Relaxed surfaces of Nb4PbSn3O12F4 (P-1)

Miller indices refer to the conventional cell with roughly a = 12.3 Å, b = 9.8 Å, c = 5.6 Å, alpha = 89.9°, beta = 93.7°, gamma = 90.0°. A slab's termination, or an adsorbate's site, needn't be the most stable one. Unless it was free, the lattice is the bulk crystal's, which may come from another functional.

A (100) slab (8 F, 8 Nb, 24 O, 2 Pb and 6 Sn atoms), relaxed in r2SCAN+rVV10:
48
Lattice="5.5496 0 0 0.0292 9.7702 0 0 0 25.6626" pbc="T T F"
F 2.431 8.174 7.427
F 2.333 3.189 7.52
F 5.138 4.103 7.483
F 5.073 9.056 7.465
Sn 4.187 7.475 8.455
Pb 1.422 0.085 8.551
Sn 4.232 2.581 8.561
Sn 1.453 4.795 8.554
O 0.569 3.304 9.81
O 3.348 4.03 9.811
O 0.582 8.192 9.847
O 3.389 8.901 9.835
O 2.388 1.395 10.944
O 5.181 1.042 10.951
O 5.221 5.905 10.986
O 2.435 6.284 10.965
Nb 1.027 7.387 11.441
Nb 0.999 2.5 11.466
Nb 3.798 4.854 11.453
Nb 3.809 9.718 11.455
O 4.747 3.372 12.303
O 1.974 3.95 12.318
O 4.777 8.261 12.332
O 2.008 8.835 12.33
O 3.571 0.935 13.333
O 0.802 1.509 13.33
O 3.605 5.821 13.344
O 0.832 6.398 13.36
Nb 1.77 0.052 14.207
Nb 4.552 2.383 14.221
Nb 1.781 4.916 14.21
Nb 4.58 7.27 14.197
O 3.144 3.486 14.698
O 0.358 3.865 14.676
O 3.191 8.375 14.718
O 0.397 8.728 14.712
O 2.19 0.87 15.827
O 4.997 1.578 15.815
O 2.231 5.74 15.852
O 5.01 6.466 15.853
Sn 4.125 4.975 17.108
Sn 1.347 7.189 17.101
Pb 4.157 9.685 17.111
Sn 1.391 2.295 17.207
F 3.246 6.581 18.142
F 0.506 0.714 18.198
F 3.147 1.596 18.236
F 0.441 5.667 18.179
